Relaxed structures: Cmcm BaPd(010) on I4/mcm CuAl2(110)

2 cells of BaPd(010) on 2 of CuAl2(110), with [001] along [001]; the film is strained by +3.9% and −3.6% in the plane and −0.6% along its normal. The learned potential PET-MAD placed the film on the substrate, for up to three pairs of terminations. DFT then relaxed up to 6 Å on each side of the interface, with the rest of the substrate held and the rest of the film rigid, and the same atoms of each slab alone.

The interface (24 Al, 8 Ba, 12 Cu and 8 Pd atoms), relaxed in r2SCAN+rVV10:
52
Lattice="4.7912 0 0 0 8.4711 0 0 0 35.84" pbc="T T F"
Al 4.788 2.121 6.802
Al 2.392 6.357 6.802
Cu 1.197 0.002 7.241
Cu 3.594 0 7.238
Cu 1.199 4.236 7.238
Cu 3.593 4.237 7.241
Al 2.395 2.119 7.951
Al 0 6.355 7.951
Al 4.79 0.754 9.343
Al 4.79 3.489 9.342
Al 2.394 4.99 9.343
Al 2.394 7.725 9.342
Al 2.396 2.118 10.677
Al 0 6.354 10.677
Cu 1.198 0 11.429
Cu 3.593 0 11.429
Cu 1.198 4.236 11.429
Cu 3.593 4.236 11.429
Al 0 2.118 12.198
Al 2.396 6.353 12.198
Al 2.393 0.774 13.528
Al 2.392 3.463 13.528
Al 0.015 5.009 13.528
Al 0.015 7.7 13.528
Al 0.019 2.119 14.922
Al 2.411 6.354 14.923
Cu 1.211 -0.001 15.634
Cu 3.612 0.005 15.642
Cu 1.211 4.239 15.633
Cu 3.611 4.232 15.642
Al 2.43 2.119 16.485
Al 4.786 6.354 16.503
Al 2.37 4.963 17.735
Al 2.371 7.748 17.736
Al 0.076 0.71 17.768
Al 0.075 3.528 17.766
Pd 1.224 4.306 19.948
Pd 1.229 8.406 19.953
Ba 3.143 2.121 20.156
Ba 3.89 6.359 20.27
Pd 2.701 4.298 22.448
Pd 2.706 8.419 22.468
Ba 0.547 2.128 23.168
Ba 0.639 6.35 23.383
Ba 2.963 0.057 25.848
Ba 2.963 4.293 25.848
Pd 0.557 2.203 26.669
Pd 0.557 6.438 26.669
Pd 2.957 2.185 28.154
Pd 2.957 6.421 28.154
Ba 0.57 0.072 29.125
Ba 0.57 4.308 29.125

The strained slab of Cmcm BaPd(010) alone (8 Ba and 8 Pd atoms), relaxed in r2SCAN+rVV10:
16
Lattice="4.7912 0 0 0 8.4711 0 0 0 22.4" pbc="T T F"
Ba 3.027 2.072 6.647
Ba 3.034 6.308 6.646
Pd 0.626 4.192 7.639
Pd 0.629 8.426 7.638
Pd 3.022 4.195 9.067
Pd 3.025 8.431 9.068
Ba 0.63 2.097 9.933
Ba 0.631 6.333 9.934
Ba 3.026 0.102 12.457
Ba 3.026 4.337 12.457
Pd 0.619 2.247 13.278
Pd 0.619 6.483 13.278
Pd 3.02 2.23 14.763
Pd 3.02 6.465 14.763
Ba 0.633 0.117 15.734
Ba 0.633 4.352 15.734

The interface (24 Al, 8 Ba, 12 Cu and 8 Pd atoms), relaxed in r2SCAN+rVV10:
52
Lattice="4.7912 0 0 0 8.4711 0 0 0 35.84" pbc="T T F"
Al 4.783 0.748 6.598
Al 4.786 3.498 6.596
Al 2.387 4.984 6.598
Al 2.391 7.733 6.596
Al 2.391 2.121 7.847
Al 4.787 6.357 7.847
Cu 1.195 0.005 8.732
Cu 3.589 0.005 8.735
Cu 1.194 4.24 8.735
Cu 3.59 4.241 8.732
Al 4.786 2.123 9.435
Al 2.39 6.359 9.435
Al 2.392 0.781 10.831
Al 2.393 3.469 10.829
Al 4.788 5.017 10.831
Al 4.789 7.705 10.829
Al 0 2.118 12.155
Al 2.396 6.353 12.155
Cu 1.192 4.248 12.927
Cu 3.597 4.247 12.927
Cu 1.193 8.461 12.927
Cu 3.596 8.462 12.928
Al 2.395 2.119 13.658
Al 4.79 6.355 13.788
Al 4.79 0.734 15.027
Al 4.79 3.505 15.027
Al 2.394 5.013 15.042
Al 2.394 7.696 15.043
Al 2.395 2.12 16.346
Al 4.788 6.356 16.6
Cu 1.217 4.264 17.138
Cu 3.571 4.264 17.136
Cu 1.217 8.447 17.137
Cu 3.571 8.447 17.136
Al 0 2.12 17.436
Al 2.388 6.357 18.216
Ba 4.771 4.257 20.207
Ba 4.771 8.464 20.208
Pd 2.375 6.36 20.803
Pd 2.375 2.125 21.494
Pd 4.772 6.364 22.593
Pd 4.77 2.126 22.733
Ba 2.375 4.319 23.523
Ba 2.375 8.401 23.524
Ba 4.77 2.132 26.061
Ba 4.77 6.368 26.061
Pd 2.364 0.043 26.881
Pd 2.364 4.278 26.881
Pd 4.764 0.025 28.366
Pd 4.764 4.261 28.366
Ba 2.377 2.148 29.338
Ba 2.377 6.383 29.338
